Relaxed structures from a DFT study of the gas-phase reaction CH3C(O)OH + Si(O)(OSiH3)2 → Si(OH)(OSiH3)2(OC(O)(CH3)); second reactant: a molecular model of a silanone, surface modeled: silica

They can include metastable forms and fragments. Learned potentials proposed many of the starting structures.

A free molecule (2 C, 10 H, 5 O and 3 Si atoms, singlet), relaxed in ωB97X-D3(BJ):
20
pbc="F F F"
C 2.118 1.545 1.834
H 2.547 0.72 2.421
H 2.846 1.804 1.05
H 1.929 2.413 2.476
C 0.841 1.089 1.188
O -0.242 1.623 1.333
O 0.992 0.008 0.408
Si -0.376 -0.554 -0.405
O -1.556 -0.925 0.652
H -1.837 -0.195 1.218
O 0.084 -1.91 -1.133
Si 0.04 -3.528 -0.831
H 0.456 -3.796 0.569
H -1.331 -4.048 -1.052
H 0.983 -4.183 -1.768
O -0.793 0.543 -1.507
Si -1.513 2.022 -1.58
H -0.512 3.086 -1.326
H -2.617 2.11 -0.594
H -2.058 2.177 -2.951

The reactants' complex (2 C, 10 H, 5 O and 3 Si atoms, singlet), relaxed in ωB97X-D3(BJ):
20
pbc="F F F"
C 2.607 1.78 -1.33
H 2.72 2.868 -1.257
H 3.441 1.291 -0.802
H 2.625 1.442 -2.374
C 1.34 1.332 -0.683
O 0.887 0.186 -0.949
O 0.771 2.137 0.143
H -0.099 1.687 0.481
O -1.436 -1.33 -1.241
Si -0.519 -0.677 -0.218
O -1.184 0.659 0.569
Si -2.834 0.926 0.376
H -3.144 1.298 -1.021
H -3.126 2.08 1.266
H -3.593 -0.26 0.821
O 0.305 -1.501 0.917
Si 0.298 -3.122 1.239
H 0.794 -3.888 0.07
H 1.213 -3.332 2.389
H -1.066 -3.576 1.603
